Relaxed structures from a DFT study of O at the coincidence interface of Rh(111) with Ti(0001)

They can include metastable forms and reference structures, such as a clean host or a free molecule. Learned potentials proposed many of the starting structures, and made any amorphous part.

A slab (ORh96Ti52, net moment 16 μB), relaxed in r2SCAN with the first 29 atoms held:
149
Lattice="10.749 0 0 -5.3745 9.3089 0 0 0 32.92" pbc="T T F"
Ti 9.1 0.612 13.345
Ti -0.865 3.447 13.334
Ti 2.001 4.011 13.334
Ti 4.849 4.749 13.345
Ti 0.08 6.211 13.334
Ti 5.78 7.66 13.281
Ti -1.983 8.309 13.345
Ti 1.156 1.181 13.366
Ti 4.026 1.808 13.354
Ti 6.964 2.796 13.354
Ti -2.893 5.595 13.366
Ti 2.954 6.894 13.366
Ti 0.976 9.066 13.354
Rh -0.889 2.148 15.394
Rh 1.826 2.3 15.398
Rh -2.259 4.455 15.398
Rh 0.405 4.557 15.369
Rh 3.139 4.639 15.394
Rh 5.879 4.569 15.435
Rh -3.647 6.913 15.39
Rh -1.033 6.882 15.394
Rh 1.649 6.914 15.398
Rh 4.472 6.888 15.39
Rh 3.054 9.119 15.435
Rh -4.983 9.178 15.39
Rh -2.342 9.291 15.435
Rh 7.153 2.127 15.521
Rh 4.511 2.305 15.521
Rh 0.302 9.237 15.521
Ti 10.731 0.024 6.504
Ti 2.888 0.735 6.499
Ti 5.779 1.454 6.528
Ti 8.659 2.18 6.525
Ti 0.81 2.887 6.525
Ti 3.709 3.585 6.525
Ti 6.601 4.317 6.499
Ti -1.245 5.04 6.525
Ti 1.647 5.743 6.525
Ti 4.541 6.457 6.504
Ti -3.31 7.19 6.503
Ti -0.407 7.904 6.525
Ti 2.473 8.619 6.499
Ti 9.085 0.504 8.677
Ti 1.242 1.202 8.672
Ti 4.119 1.907 8.696
Ti 7.001 2.664 8.697
Ti -0.842 3.361 8.694
Ti 2.062 4.075 8.694
Ti 4.947 4.791 8.677
Ti -2.92 5.508 8.671
Ti -0.008 6.233 8.694
Ti 2.89 6.959 8.672
Ti 5.778 7.659 8.667
Ti -2.071 8.373 8.677
Ti 0.841 9.098 8.696
Ti 10.715 0.035 11.051
Ti 2.834 0.719 11.065
Ti 5.779 1.454 11.115
Ti 8.638 2.177 11.088
Ti 0.798 2.865 11.091
Ti 3.724 3.567 11.088
Ti 6.616 4.373 11.065
Ti -1.257 5.063 11.091
Ti 1.675 5.743 11.091
Ti 4.541 6.438 11.051
Ti -3.292 7.199 11.051
Ti -0.398 7.926 11.088
Ti 2.514 8.58 11.065
Rh 8.498 1.43 17.717
Rh 0.43 1.467 17.683
Rh 3.104 1.491 17.712
Rh -0.917 3.766 17.688
Rh 1.753 3.806 17.687
Rh 4.444 3.82 17.714
Rh 7.153 3.753 17.715
Rh -2.28 6.082 17.684
Rh 0.385 6.098 17.687
Rh 3.071 6.122 17.681
Rh 5.794 6.109 17.684
Rh -3.629 8.447 17.683
Rh -0.973 8.421 17.715
Rh 1.713 8.425 17.71
Rh 4.431 8.425 17.684
Rh 5.783 1.454 17.752
Rh 1.757 0.68 19.882
Rh 4.429 0.678 19.899
Rh 7.127 0.669 19.899
Rh 9.83 0.668 19.881
Rh 0.419 3.003 19.878
Rh 3.099 3.022 19.887
Rh 5.784 3.01 19.9
Rh 8.482 2.992 19.889
Rh -0.942 5.327 19.878
Rh 1.747 5.341 19.878
Rh 4.439 5.35 19.88
Rh 7.125 5.33 19.883
Rh -2.295 7.653 19.881
Rh 0.389 7.656 19.887
Rh 3.09 7.662 19.881
Rh 5.783 7.66 19.879
Rh -0.933 2.233 22.079
Rh 1.751 2.23 22.086
Rh 4.439 2.235 22.085
Rh 7.13 2.23 22.092
Rh -2.277 4.553 22.08
Rh 0.407 4.556 22.076
Rh 3.094 4.56 22.082
Rh 5.781 4.56 22.082
Rh -3.624 6.879 22.085
Rh -0.937 6.88 22.084
Rh 1.751 6.884 22.081
Rh 4.439 6.885 22.087
Rh -4.971 9.213 22.085
Rh -2.279 9.211 22.086
Rh 0.41 9.208 22.085
Rh 3.097 9.209 22.082
Rh -3.624 8.434 24.234
Rh 0.414 1.445 24.276
Rh 3.088 1.446 24.274
Rh 5.778 1.453 24.254
Rh 8.474 1.451 24.253
Rh -0.934 3.782 24.264
Rh 1.75 3.78 24.259
Rh 4.435 3.784 24.265
Rh 7.124 3.786 24.254
Rh -2.286 6.118 24.276
Rh 0.404 6.11 24.259
Rh 3.095 6.111 24.261
Rh 5.784 6.118 24.279
Rh -0.948 8.434 24.273
Rh 1.752 8.432 24.266
Rh 4.449 8.433 24.279
Rh 4.484 0.702 26.409
Rh 7.129 0.678 26.412
Rh 9.775 0.705 26.41
Rh 0.414 3.008 26.42
Rh 3.095 3.008 26.421
Rh 5.783 3.006 26.413
Rh 8.473 3.006 26.412
Rh -0.929 5.331 26.42
Rh 1.753 5.333 26.414
Rh 4.436 5.335 26.423
Rh 7.126 5.283 26.411
Rh 0.411 7.655 26.421
Rh 3.097 7.66 26.424
Rh 1.755 0.721 26.504
Rh -2.239 7.636 26.503
Rh 5.749 7.639 26.506
O -3.616 8.437 27.665

A slab (ORh96Ti52, net moment 14 μB), relaxed in r2SCAN with the first 29 atoms held:
149
Lattice="10.749 0 0 -5.3745 9.3089 0 0 0 32.92" pbc="T T F"
Ti 9.1 0.612 13.345
Ti -0.865 3.447 13.334
Ti 2.001 4.011 13.334
Ti 4.849 4.749 13.345
Ti 0.08 6.211 13.334
Ti 5.78 7.66 13.281
Ti -1.983 8.309 13.345
Ti 1.156 1.181 13.366
Ti 4.026 1.808 13.354
Ti 6.964 2.796 13.354
Ti -2.893 5.595 13.366
Ti 2.954 6.894 13.366
Ti 0.976 9.066 13.354
Rh -0.889 2.148 15.394
Rh 1.826 2.3 15.398
Rh -2.259 4.455 15.398
Rh 0.405 4.557 15.369
Rh 3.139 4.639 15.394
Rh 5.879 4.569 15.435
Rh -3.647 6.913 15.39
Rh -1.033 6.882 15.394
Rh 1.649 6.914 15.398
Rh 4.472 6.888 15.39
Rh 3.054 9.119 15.435
Rh -4.983 9.178 15.39
Rh -2.342 9.291 15.435
Rh 7.153 2.127 15.521
Rh 4.511 2.305 15.521
Rh 0.302 9.237 15.521
Ti 10.73 0.023 6.505
Ti 2.888 0.734 6.501
Ti 5.778 1.453 6.529
Ti 8.659 2.18 6.526
Ti 0.81 2.886 6.527
Ti 3.708 3.584 6.527
Ti 6.601 4.316 6.501
Ti -1.246 5.039 6.527
Ti 1.646 5.743 6.527
Ti 4.54 6.456 6.505
Ti -3.311 7.189 6.505
Ti -0.407 7.903 6.527
Ti 2.472 8.618 6.501
Ti 9.084 0.504 8.678
Ti 1.242 1.201 8.673
Ti 4.118 1.906 8.698
Ti 7.001 2.664 8.697
Ti -0.842 3.36 8.696
Ti 2.062 4.075 8.696
Ti 4.947 4.79 8.678
Ti -2.921 5.507 8.673
Ti -0.009 6.232 8.696
Ti 2.889 6.959 8.673
Ti 5.778 7.659 8.668
Ti -2.071 8.373 8.678
Ti 0.841 9.097 8.697
Ti 10.715 0.034 11.051
Ti 2.834 0.718 11.066
Ti 5.78 1.453 11.115
Ti 8.638 2.177 11.088
Ti 0.798 2.864 11.091
Ti 3.724 3.567 11.088
Ti 6.616 4.372 11.065
Ti -1.257 5.063 11.091
Ti 1.675 5.743 11.092
Ti 4.541 6.437 11.051
Ti -3.292 7.198 11.052
Ti -0.398 7.925 11.088
Ti 2.514 8.579 11.065
Rh 8.5 1.429 17.715
Rh 0.429 1.467 17.682
Rh 3.105 1.493 17.713
Rh 5.783 1.454 17.749
Rh -0.917 3.766 17.688
Rh 1.756 3.805 17.691
Rh 4.442 3.819 17.716
Rh 7.153 3.754 17.711
Rh -2.28 6.082 17.681
Rh 0.385 6.098 17.689
Rh 3.072 6.123 17.683
Rh 5.794 6.108 17.683
Rh -3.629 8.447 17.683
Rh -0.973 8.421 17.714
Rh 1.715 8.426 17.712
Rh 4.431 8.426 17.684
Rh 1.753 0.676 19.88
Rh 4.436 0.674 19.898
Rh 7.129 0.671 19.901
Rh 9.825 0.668 19.884
Rh 0.41 3.003 19.878
Rh 3.101 3.022 19.883
Rh 5.793 3.008 19.898
Rh 8.48 2.992 19.889
Rh -0.943 5.326 19.877
Rh 1.744 5.348 19.879
Rh 7.125 5.327 19.88
Rh 4.441 5.355 19.879
Rh -2.294 7.652 19.879
Rh 0.39 7.657 19.888
Rh 3.089 7.665 19.885
Rh 5.782 7.66 19.878
Rh -0.926 2.23 22.09
Rh 1.761 2.236 22.063
Rh 4.428 2.238 22.07
Rh 7.123 2.23 22.095
Rh -2.279 4.556 22.081
Rh 0.41 4.556 22.076
Rh 3.093 4.551 22.064
Rh 5.78 4.561 22.085
Rh -3.625 6.885 22.083
Rh -0.936 6.881 22.081
Rh 1.754 6.879 22.09
Rh 4.437 6.882 22.092
Rh -4.963 9.216 22.092
Rh -2.283 9.211 22.084
Rh 0.404 9.214 22.096
Rh 3.1 9.21 22.088
Rh 0.396 1.446 24.285
Rh 5.793 1.447 24.283
Rh 3.093 1.457 24.257
Rh 8.469 1.452 24.257
Rh -0.936 3.779 24.262
Rh 1.752 3.78 24.256
Rh 4.434 3.783 24.256
Rh 7.123 3.78 24.261
Rh -2.283 6.109 24.258
Rh 0.408 6.108 24.26
Rh 3.094 6.124 24.284
Rh 5.778 6.111 24.266
Rh -3.627 8.437 24.267
Rh -0.938 8.437 24.261
Rh 1.753 8.437 24.259
Rh 4.436 8.438 24.261
Rh 1.749 0.678 26.418
Rh 4.448 0.679 26.414
Rh 0.409 3 26.414
Rh 3.098 3.007 26.411
Rh 5.786 2.999 26.414
Rh 8.472 3.063 26.413
Rh -0.927 5.329 26.415
Rh 1.756 5.339 26.413
Rh 4.435 5.339 26.417
Rh 7.121 5.329 26.418
Rh 0.361 7.631 26.412
Rh 5.834 7.632 26.418
Rh -2.276 7.664 26.418
Rh 7.104 0.694 26.512
Rh 9.843 0.697 26.511
Rh 3.097 7.631 26.514
O 3.099 9.214 27.702
